Relaxed crystal structures

Ti3SiC2 (P63/mmc), relaxed in PBEsol:
{"group": "P6_3/mmc", "cell": {"a": 3.043, "c": 17.577}, "sites": [["Ti", "2a", 0, 0, 0], ["Ti", "4f", "1/3", "2/3", 0.1348], ["Si", "2b", 0, 0, 0.25], ["C", "4f", "1/3", "2/3", 0.5722]]}

Ti5VC3 (C2/m), relaxed in r2SCAN:
{"group": "C2/m", "cell": {"a": 9.318, "b": 7.111, "c": 7.593, "beta": 114.23}, "sites": [["Ti", "4g", 0, 0.2978, 0], ["Ti", "4i", 0.232, 0, 0.0309], ["Ti", "4i", 0.4369, 0, 0.6369], ["Ti", "8j", 0.1684, 0.2022, 0.6648], ["V", "4i", 0.0955, 0, 0.2973], ["C", "2a", 0, 0, 0], ["C", "2c", 0, 0, 0.5], ["C", "4i", 0.3264, 0, 0.334], ["C", "4i", 0.3336, 0, 0.8327]]}

Ti5VC3 (C2/m), relaxed in r2SCAN:
{"group": "C2/m", "cell": {"a": 10.468, "b": 6.016, "c": 14.747, "beta": 90.28}, "sites": [["C", "2a", 0, 0, 0], ["C", "4i", 0.6665, 0, 0.3348], ["C", "4i", 0.8297, 0, 0.1664], ["C", "2d", 0, 0.5, 0.5], ["C", "8j", 0.081, 0.2465, 0.1651], ["C", "4f", 0.25, 0.25, 0.5], ["Ti", "4i", -0.0054, 0, 0.2467], ["Ti", "4i", 0.6658, 0, 0.5797], ["Ti", "4i", 0.335, 0, 0.9136], ["V", "4i", 0.1459, 0, 0.0874], ["V", "4i", 0.8145, 0, 0.4215], ["Ti", "4i", 0.4924, 0, 0.7529], ["Ti", "8j", 0.9136, 0.2418, 0.0843], ["Ti", "8j", 0.5829, 0.244, 0.4188], ["Ti", "8j", 0.2552, 0.2415, 0.7518]]}

Ti6Sn2As (P-62m), relaxed in r2SCAN:
{"group": "P-62m", "cell": {"a": 7.179, "c": 3.612}, "sites": [["Ti", "3f", 0.2452, 0, 0], ["Ti", "3g", 0.616, 0, 0.5], ["Sn", "2c", "1/3", "2/3", 0], ["As", "1b", 0, 0, 0.5]]}

CaTi2Rh3 (P4/mmm), relaxed in r2SCAN:
{"group": "P4/mmm", "cell": {"a": 3.089, "c": 10.41}, "sites": [["Ca", "1a", 0, 0, 0], ["Ti", "2g", 0, 0, 0.3429], ["Rh", "1d", 0.5, 0.5, 0.5], ["Rh", "2h", 0.5, 0.5, 0.2154]]}
